Relaxed crystal structures

CuInSe2 (P2/m), relaxed in r2SCAN+rVV10:
{"group": "P2/m", "cell": {"a": 7.048, "b": 4.083, "c": 6.982, "beta": 70.42}, "sites": [["In", "2m", 0.1152, 0, 0.1766], ["Se", "2m", 0.7316, 0, 0.234], ["Se", "2n", 0.2704, 0.5, 0.3039], ["Cu", "2n", 0.6261, 0.5, 0.0997]]}

CuInSe2 (P2/m), relaxed in r2SCAN+rVV10:
{"group": "P2/m", "cell": {"a": 13.585, "b": 4.095, "c": 7.06, "beta": 79.09}, "sites": [["Cu", "2n", 0.0632, 0.5, 0.117], ["Cu", "2n", 0.4454, 0.5, 0.7386], ["In", "2m", 0.189, 0, 0.8741], ["In", "2m", 0.3128, 0, 0.2586], ["Se", "2n", 0.1118, 0.5, 0.7266], ["Se", "2m", 0.12, 0, 0.2572], ["Se", "2m", 0.3804, 0, 0.8809], ["Se", "2n", 0.3823, 0.5, 0.4178]]}

CuInSe2 (C2/c), relaxed in r2SCAN+rVV10:
{"group": "C2/c", "cell": {"a": 14.262, "b": 8.285, "c": 15.158, "beta": 117.69}, "sites": [["Cu", "8f", 0.1439, 0.8532, 0.1833], ["Cu", "8f", 0.3771, 0.0849, 0.1386], ["In", "8f", 0.0862, 0.3404, 0.0685], ["In", "8f", 0.8451, 0.1024, 0.0826], ["Se", "8f", 0.0478, 0.102, 0.1541], ["Se", "8f", 0.2911, 0.3333, 0.1388], ["Se", "8f", 0.2638, 0.868, 0.1151], ["Se", "8f", 1.032, 0.6157, 0.1246]]}

CuInSe2 (Pbam), relaxed in r2SCAN+rVV10:
{"group": "Pbam", "cell": {"a": 14.167, "b": 6.606, "c": 4.133}, "sites": [["In", "4g", 0.0818, 0.8071, 0], ["Cu", "4h", 0.1576, 0.0676, 0.5], ["Se", "4g", 0.0998, 0.2247, 0], ["Se", "4h", 0.1762, 0.6861, 0.5]]}

CuInSe2 (P4/m), relaxed in r2SCAN+rVV10:
{"group": "P4/m", "cell": {"a": 14.77, "c": 4.116}, "sites": [["Cu", "4j", 0.0465, 0.3133, 0], ["Cu", "4j", 0.2911, 0.3508, 0], ["In", "4k", 0.1612, 0.5438, 0.5], ["In", "4k", 0.1701, 0.7848, 0.5], ["Se", "4j", 0.109, 0.1645, 0], ["Se", "4j", 0.1587, 0.4361, 0], ["Se", "4k", 0.0352, 0.6671, 0.5], ["Se", "4k", 0.3008, 0.6557, 0.5]]}

CuInSe2 (C2/m), relaxed in r2SCAN+rVV10:
{"group": "C2/m", "cell": {"a": 14.283, "b": 4.138, "c": 7.398, "beta": 120.64}, "sites": [["In", "4i", 0.1253, 0, 0.3023], ["Cu", "4i", 0.1855, 0.5, 0.9091], ["Se", "4i", 0.1071, 0, 0.9322], ["Se", "4i", 0.1449, 0.5, 0.5356]]}

CuInSe2 (P2/m), relaxed in r2SCAN+rVV10:
{"group": "P2/m", "cell": {"a": 20.58, "b": 4.092, "c": 7.042, "beta": 76.06}, "sites": [["Cu", "2n", 0.124, 0.5, 0.9395], ["Cu", "2n", 0.2081, 0.5, 0.163], ["Cu", "2n", 0.4638, 0.5, 0.7454], ["In", "2m", 0.0385, 0, 0.1871], ["In", "2m", 0.2924, 0, 0.9068], ["In", "2m", 0.3745, 0, 0.2801], ["Se", "2n", 0.0901, 0.5, 0.3286], ["Se", "2n", 0.2415, 0.5, 0.7654], ["Se", "2n", 0.4214, 0.5, 0.4312], ["Se", "2m", 0.0889, 0, 0.7949], ["Se", "2m", 0.2456, 0, 0.298], ["Se", "2m", 0.4201, 0, 0.8948]]}

CuInSe2 (P2/m), relaxed in r2SCAN+rVV10:
{"group": "P2/m", "cell": {"a": 34.644, "b": 4.088, "c": 7.022, "beta": 73.68}, "sites": [["Cu", "2n", 0.0746, 0.5, 0.9239], ["Cu", "2n", 0.1249, 0.5, 0.1387], ["Cu", "2n", 0.274, 0.5, 0.9862], ["Cu", "2n", 0.3244, 0.5, 0.1996], ["Cu", "2n", 0.4783, 0.5, 0.7499], ["In", "2m", 0.0229, 0, 0.1829], ["In", "2m", 0.1764, 0, 0.8794], ["In", "2m", 0.2224, 0, 0.2449], ["In", "2m", 0.3752, 0, 0.9323], ["In", "2m", 0.4244, 0, 0.2963], ["Se", "2n", 0.0538, 0.5, 0.3194], ["Se", "2n", 0.1457, 0.5, 0.7427], ["Se", "2n", 0.2536, 0.5, 0.3801], ["Se", "2n", 0.3446, 0.5, 0.7969], ["Se", "2n", 0.4527, 0.5, 0.4409], ["Se", "2m", 0.0536, 0, 0.7837], ["Se", "2m", 0.1458, 0, 0.2787], ["Se", "2m", 0.2529, 0, 0.8455], ["Se", "2m", 0.347, 0, 0.3305], ["Se", "2m", 0.4519, 0, 0.9045]]}
